Relaxed structures from a DFT study of Li on In's site in InP (F-43m)

They can include metastable forms and reference structures, such as a clean host or a free molecule. Learned potentials proposed many of the starting structures, and made any amorphous part.

A periodic cell (In127LiP128, charge -2), relaxed in DD-r2SCAN (10.3% exact exchange):
256
Lattice="-11.784 11.784 11.784 11.784 -11.784 11.784 11.784 11.784 -11.784" pbc="T T T"
In 11.838 8.884 -8.884
In 8.884 11.839 -8.884
P 7.367 7.368 -7.368
P 13.25 7.365 -7.364
P 10.312 10.313 -7.387
P 7.364 13.251 -7.364
In 5.896 5.897 -5.897
In 11.788 5.896 -5.895
In 8.852 8.853 -5.912
In 5.895 11.789 -5.895
P 7.365 4.42 -4.419
P 13.255 4.417 -4.416
P 4.419 7.365 -4.419
P 10.309 7.368 -4.423
P 7.367 10.309 -4.423
P 4.416 13.256 -4.416
In 11.786 8.84 -2.955
In 8.84 11.787 -2.954
In 5.879 2.948 -2.948
In 11.784 2.944 -2.944
In 17.696 2.931 -2.931
In 2.948 5.88 -2.948
In 8.838 5.895 -2.95
In 14.734 5.889 -2.945
In 5.895 8.839 -2.95
In 2.944 11.785 -2.944
In 5.888 14.735 -2.945
In 2.931 17.697 -2.931
P 7.355 1.472 -1.471
P 13.259 1.472 -1.471
P 19.171 1.472 -1.471
P 4.419 4.42 -1.466
P 10.308 4.419 -1.472
P 16.207 4.417 -1.474
P 1.471 7.356 -1.471
P 7.367 7.367 -1.471
P 13.256 7.365 -1.474
P 4.418 10.309 -1.472
P 10.312 10.312 -1.475
P 1.471 13.26 -1.471
P 7.365 13.257 -1.474
P 4.416 16.207 -1.474
P 1.471 19.171 -1.471
P 1.412 1.413 -1.412
In 2.899 2.9 -0.055
Li 0 0 0.001
In 5.861 0 0.001
In 11.783 0 0.001
In 17.706 0 0
In 8.828 2.944 -0.002
In 14.738 2.944 0.003
In -0.001 5.862 0
In 5.888 5.888 -0.004
In 11.783 5.892 0
In 2.943 8.829 -0.002
In 8.839 8.84 0
In -0.001 11.784 0.001
In 5.891 11.784 0.001
In 2.943 14.739 0.003
In -0.001 17.706 0.001
P 1.412 -1.412 1.413
P -1.413 1.413 1.413
P 7.355 -1.472 1.472
P 13.259 -1.472 1.472
P 19.171 -1.471 1.472
P 4.396 1.472 1.472
P 10.307 1.472 1.472
P 16.211 1.472 1.472
P 1.471 4.397 1.472
P 7.36 4.417 1.475
P 13.258 4.419 1.473
P -1.472 7.356 1.472
P 4.416 7.361 1.475
P 10.311 7.365 1.475
P 1.471 10.308 1.472
P 7.365 10.311 1.475
P -1.472 13.26 1.472
P 4.418 13.259 1.473
P 1.471 16.212 1.472
P -1.472 19.171 1.472
In 5.879 -2.948 2.949
In 11.784 -2.944 2.945
In 17.696 -2.931 2.932
In 2.899 -0.055 2.9
In 8.828 -0.003 2.944
In 14.738 0.003 2.944
In -0.056 2.9 2.9
In 5.871 2.931 2.932
In 11.783 2.944 2.945
In 17.688 2.948 2.949
In -2.949 5.88 2.949
In 2.931 5.871 2.932
In 8.833 5.889 2.946
In -0.003 8.829 2.944
In 5.888 8.834 2.946
In -2.945 11.785 2.945
In 2.944 11.783 2.945
In 0.002 14.739 2.944
In -2.932 17.697 2.932
In 2.947 17.688 2.949
In 14.729 5.895 2.951
In 11.781 8.84 2.956
In 8.84 11.781 2.956
In 5.895 14.73 2.951
P 7.364 -4.42 4.42
P 13.255 -4.417 4.417
P 4.419 -1.466 4.42
P 10.308 -1.472 4.419
P 16.207 -1.475 4.417
P 1.471 1.472 4.397
P 7.36 1.475 4.417
P 13.258 1.473 4.419
P -1.467 4.42 4.42
P 4.415 4.416 4.417
P 10.312 4.417 4.417
P 16.202 4.42 4.42
P -4.42 7.365 4.42
P 1.474 7.361 4.417
P 7.364 7.364 4.419
P 13.258 7.367 4.424
P -1.473 10.309 4.419
P 4.416 10.312 4.417
P 10.312 10.312 4.429
P -4.417 13.256 4.417
P 1.472 13.259 4.419
P 7.367 13.259 4.424
P -1.475 16.207 4.417
P 4.419 16.203 4.42
In 5.896 -5.897 5.898
In 11.788 -5.896 5.896
In 8.838 -2.95 5.896
In 2.947 -2.948 5.881
In 14.734 -2.945 5.889
In -0.001 0 5.862
In 5.888 -0.004 5.889
In 11.783 0 5.893
In -2.949 2.948 5.88
In 2.931 2.931 5.872
In 8.833 2.946 5.889
In 14.729 2.95 5.896
In -5.898 5.897 5.898
In -0.005 5.888 5.889
In 5.886 5.887 5.888
In 11.779 5.896 5.896
In -2.951 8.839 5.896
In 2.945 8.834 5.889
In 8.835 8.836 5.905
In -5.896 11.788 5.896
In -0.001 11.784 5.892
In 5.895 11.78 5.896
In -2.946 14.734 5.889
In 2.95 14.729 5.896
P 7.367 -7.368 7.369
P 13.25 -7.364 7.365
P 4.419 -4.42 7.366
P 10.309 -4.423 7.368
P 1.471 -1.471 7.356
P 7.366 -1.472 7.368
P 13.256 -1.475 7.366
P -1.472 1.472 7.357
P 4.416 1.475 7.361
P 10.311 1.475 7.366
P -4.42 4.42 7.366
P 1.474 4.417 7.361
P 7.364 4.419 7.365
P 13.258 4.423 7.368
P -7.369 7.368 7.369
P -1.472 7.367 7.368
P 4.418 7.364 7.365
P 10.317 7.365 7.365
P -4.424 10.309 7.368
P 1.474 10.311 7.366
P 7.364 10.318 7.365
P -7.365 13.251 7.365
P -1.476 13.257 7.366
P 4.423 13.259 7.368
In 5.895 -2.95 8.839
In 11.786 -2.955 8.841
In 2.943 -0.002 8.83
In 8.839 -0.001 8.84
In -0.003 2.944 8.83
In 5.888 2.946 8.834
In 11.781 2.955 8.841
In -2.951 5.895 8.839
In 2.945 5.889 8.834
In 8.835 5.904 8.836
In -0.001 8.84 8.84
In 5.903 8.836 8.836
In -2.956 11.787 8.841
In 2.954 11.781 8.841
In 11.838 -8.884 8.885
In 8.852 -5.913 8.853
In -5.914 8.853 8.853
In 11.728 8.884 8.885
In 8.884 11.729 8.885
In -8.885 11.839 8.885
P 10.312 -7.387 10.313
P 7.367 -4.423 10.31
P 4.418 -1.473 10.31
P 10.312 -1.476 10.313
P 1.471 1.472 10.309
P 7.365 1.475 10.312
P -1.473 4.419 10.31
P 4.416 4.417 10.313
P 10.312 4.428 10.313
P -4.424 7.368 10.31
P 1.474 7.366 10.312
P 7.364 7.365 10.318
P -7.388 10.313 10.313
P -1.477 10.312 10.313
P 4.427 10.312 10.313
P 10.371 10.372 10.372
In 8.884 8.884 11.729
In 8.884 -8.884 11.839
In 5.895 -5.896 11.789
In 8.84 -2.955 11.787
In 2.943 -2.944 11.785
In -0.001 0 11.785
In 5.891 0 11.785
In -2.945 2.944 11.785
In 2.943 2.944 11.784
In 8.84 2.955 11.782
In -5.896 5.896 11.789
In -0.001 5.892 11.785
In 5.895 5.896 11.78
In -2.956 8.84 11.787
In 2.954 8.84 11.782
In -8.885 8.884 11.84
P 7.364 -7.365 13.251
P 4.416 -4.417 13.256
P 1.471 -1.472 13.261
P 7.365 -1.475 13.257
P -1.472 1.472 13.261
P 4.418 1.473 13.259
P -4.417 4.417 13.256
P 1.472 4.419 13.26
P 7.367 4.423 13.259
P -7.365 7.365 13.251
P -1.476 7.366 13.257
P 4.423 7.368 13.259
In 5.888 -2.945 14.735
In 2.943 0.003 14.74
In 0.002 2.944 14.74
In 5.895 2.95 14.73
In -2.946 5.889 14.735
In 2.95 5.895 14.73
P 4.416 -1.475 16.208
P 1.471 1.472 16.213
P -1.475 4.417 16.208
P 4.419 4.42 16.203
In 2.931 -2.931 17.697
In -0.001 0 17.707
In -2.932 2.931 17.698
In 2.948 2.948 17.689
P 1.471 -1.471 19.172
P -1.472 1.471 19.172

A periodic cell (In127LiP128, charge -2), relaxed in r2SCAN:
256
Lattice="-11.8135 11.8135 11.8135 11.8135 -11.8135 11.8135 11.8135 11.8135 -11.8135" pbc="T T T"
In 11.869 8.907 -8.906
In 8.906 11.87 -8.906
P 7.386 7.387 -7.386
P 13.283 7.384 -7.383
P 10.338 10.339 -7.406
P 7.383 13.284 -7.383
In 5.912 5.912 -5.912
In 11.818 5.91 -5.91
In 8.875 8.876 -5.928
In 5.91 11.819 -5.91
P 7.383 4.431 -4.431
P 13.288 4.428 -4.427
P 4.43 7.384 -4.43
P 10.335 7.386 -4.434
P 7.386 10.335 -4.434
P 4.427 13.289 -4.427
In 5.894 2.956 -2.955
In 11.814 2.951 -2.951
In 2.955 5.895 -2.955
In 8.86 5.91 -2.958
In 14.771 5.903 -2.952
In 5.91 8.861 -2.958
In 11.816 8.862 -2.962
In 2.951 11.815 -2.951
In 8.862 11.817 -2.962
In 5.903 14.772 -2.952
In 17.741 2.938 -2.938
In 2.938 17.742 -2.938
P 7.373 1.475 -1.475
P 13.293 1.475 -1.475
P 19.22 1.475 -1.474
P 4.43 4.43 -1.47
P 10.334 4.43 -1.476
P 16.247 4.427 -1.478
P 1.475 7.374 -1.475
P 7.385 7.386 -1.475
P 13.289 7.384 -1.478
P 4.429 10.335 -1.476
P 10.338 10.338 -1.479
P 1.475 13.293 -1.475
P 7.383 13.29 -1.478
P 4.427 16.248 -1.478
P 1.474 19.221 -1.474
P 1.413 1.414 -1.413
In 2.906 2.907 -0.056
Li 0 0 0
In 5.876 0 0.001
In 11.813 0 0.001
In 17.75 0 0
In 8.85 2.951 -0.002
In 14.775 2.951 0.003
In 0 5.876 0
In 5.903 5.903 -0.004
In 11.813 5.907 0
In 2.951 8.851 -0.002
In 8.862 8.862 0
In -0.001 11.813 0.001
In 5.906 11.814 0.001
In 2.951 14.776 0.003
In 0 17.751 0.001
P 1.413 -1.413 1.414
P -1.414 1.414 1.414
P 7.373 -1.475 1.476
P 13.293 -1.475 1.476
P 19.22 -1.475 1.475
P 4.406 1.475 1.475
P 10.333 1.475 1.476
P 16.252 1.475 1.476
P 1.474 4.407 1.475
P 7.378 4.427 1.479
P 13.291 4.43 1.477
P -1.476 7.374 1.476
P 4.427 7.379 1.479
P 10.337 7.384 1.479
P 1.475 10.334 1.476
P 7.383 10.337 1.479
P -1.476 13.293 1.476
P 4.429 13.292 1.477
P 1.475 16.253 1.476
P -1.475 19.221 1.475
In 17.741 -2.938 2.939
In 2.906 -0.056 2.907
In -0.057 2.907 2.907
In 5.885 2.938 2.939
In 2.938 5.885 2.939
In -2.939 17.742 2.939
In 5.894 -2.955 2.956
In 11.814 -2.951 2.952
In 8.85 -0.003 2.952
In 14.775 0.003 2.952
In 11.812 2.951 2.952
In 17.732 2.956 2.956
In -2.956 5.895 2.956
In 8.855 5.903 2.953
In 14.765 5.91 2.958
In -0.003 8.851 2.952
In 5.903 8.856 2.953
In 11.81 8.862 2.963
In -2.952 11.814 2.952
In 2.951 11.813 2.952
In 8.862 11.811 2.963
In 0.002 14.776 2.952
In 5.91 14.766 2.959
In 2.955 17.732 2.956
P 7.383 -4.431 4.432
P 13.289 -4.428 4.429
P 4.429 -1.47 4.431
P 10.334 -1.476 4.43
P 16.248 -1.478 4.428
P 1.474 1.475 4.407
P 7.378 1.478 4.428
P 13.292 1.476 4.43
P -1.471 4.43 4.431
P 4.426 4.427 4.427
P 10.337 4.428 4.429
P 16.243 4.431 4.431
P -4.432 7.384 4.431
P 1.478 7.379 4.428
P 7.382 7.383 4.43
P 13.291 7.386 4.435
P -1.477 10.335 4.43
P 4.427 10.338 4.428
P 10.338 10.338 4.44
P -4.429 13.289 4.428
P 1.476 13.292 4.43
P 7.386 13.292 4.435
P -1.479 16.248 4.428
P 4.43 16.243 4.431
In 5.911 -5.912 5.913
In 11.818 -5.91 5.911
In 2.955 -2.955 5.896
In 8.86 -2.958 5.911
In 14.771 -2.952 5.904
In -0.001 0 5.877
In 5.902 -0.004 5.904
In 11.813 0 5.907
In 2.938 2.939 5.886
In -2.956 2.956 5.895
In 8.855 2.953 5.904
In 14.766 2.958 5.911
In -5.913 5.912 5.912
In -0.005 5.903 5.904
In 5.901 5.902 5.902
In 11.808 5.91 5.911
In -2.959 8.861 5.91
In 2.952 8.856 5.904
In 8.857 8.858 5.919
In -5.911 11.818 5.911
In -0.001 11.813 5.907
In 5.91 11.809 5.911
In -2.953 14.771 5.904
In 2.957 14.766 5.911
P 7.386 -7.387 7.387
P 13.283 -7.383 7.384
P 4.43 -4.431 7.384
P 10.335 -4.434 7.387
P 1.475 -1.475 7.375
P 7.385 -1.476 7.386
P 13.289 -1.478 7.384
P -1.476 1.476 7.375
P 4.427 1.479 7.38
P 10.337 1.479 7.385
P -4.432 4.431 7.384
P 1.478 4.428 7.38
P 7.382 4.43 7.383
P 13.291 4.435 7.387
P -7.387 7.387 7.387
P -1.476 7.386 7.386
P 4.429 7.383 7.383
P 10.343 7.383 7.384
P -4.435 10.335 7.386
P 1.478 10.337 7.384
P 7.383 10.343 7.384
P -7.384 13.284 7.384
P -1.479 13.29 7.384
P 4.434 13.292 7.387
In 11.869 -8.907 8.907
In 8.875 -5.928 8.876
In 5.909 -2.958 8.862
In 11.816 -2.962 8.863
In 2.95 -0.002 8.852
In 8.861 -0.001 8.863
In -0.003 2.952 8.852
In 5.903 2.953 8.856
In 11.81 2.963 8.863
In -2.959 5.91 8.861
In 2.952 5.904 8.856
In 8.857 5.919 8.859
In -5.929 8.875 8.876
In -0.002 8.862 8.863
In 5.918 8.858 8.859
In 11.757 8.907 8.907
In -2.963 11.816 8.863
In 2.962 11.811 8.863
In 8.906 11.758 8.907
In -8.907 11.87 8.907
P 10.338 -7.407 10.339
P 7.385 -4.435 10.336
P 4.429 -1.476 10.335
P 10.337 -1.48 10.339
P 1.475 1.476 10.334
P 7.383 1.479 10.338
P -1.477 4.43 10.336
P 4.427 4.428 10.339
P 10.338 4.44 10.339
P -4.435 7.386 10.336
P 1.478 7.384 10.338
P 7.383 7.384 10.344
P -7.407 10.339 10.339
P -1.481 10.338 10.339
P 4.439 10.338 10.339
P 10.399 10.4 10.4
In 5.91 -5.911 11.819
In 2.951 -2.952 11.815
In 8.862 -2.963 11.817
In -0.001 0 11.814
In 5.906 0 11.814
In -2.952 2.952 11.815
In 2.951 2.952 11.813
In 8.862 2.963 11.811
In -5.911 5.911 11.819
In -0.001 5.907 11.814
In 5.91 5.911 11.81
In -2.963 8.862 11.817
In 2.962 8.863 11.811
In 8.906 8.907 11.758
In 8.906 -8.907 11.87
In -8.907 8.907 11.87
P 7.383 -7.383 13.284
P 4.427 -4.428 13.29
P 1.475 -1.475 13.294
P 7.383 -1.479 13.29
P -1.476 1.476 13.294
P 4.429 1.476 13.293
P -4.429 4.428 13.29
P 1.476 4.43 13.293
P 7.386 4.435 13.292
P -7.384 7.383 13.284
P -1.479 7.384 13.291
P 4.434 7.386 13.292
In 5.903 -2.953 14.772
In 2.951 0.003 14.776
In 0.002 2.951 14.777
In 5.91 2.958 14.767
In -2.953 5.904 14.772
In 2.957 5.91 14.767
P 4.427 -1.478 16.248
P -1.479 4.428 16.249
P 4.43 4.431 16.244
P 1.475 1.475 16.253
In 2.938 -2.938 17.742
In -2.939 2.938 17.742
In 2.955 2.956 17.733
In 0 0 17.751
P 1.474 -1.475 19.221
P -1.475 1.475 19.221
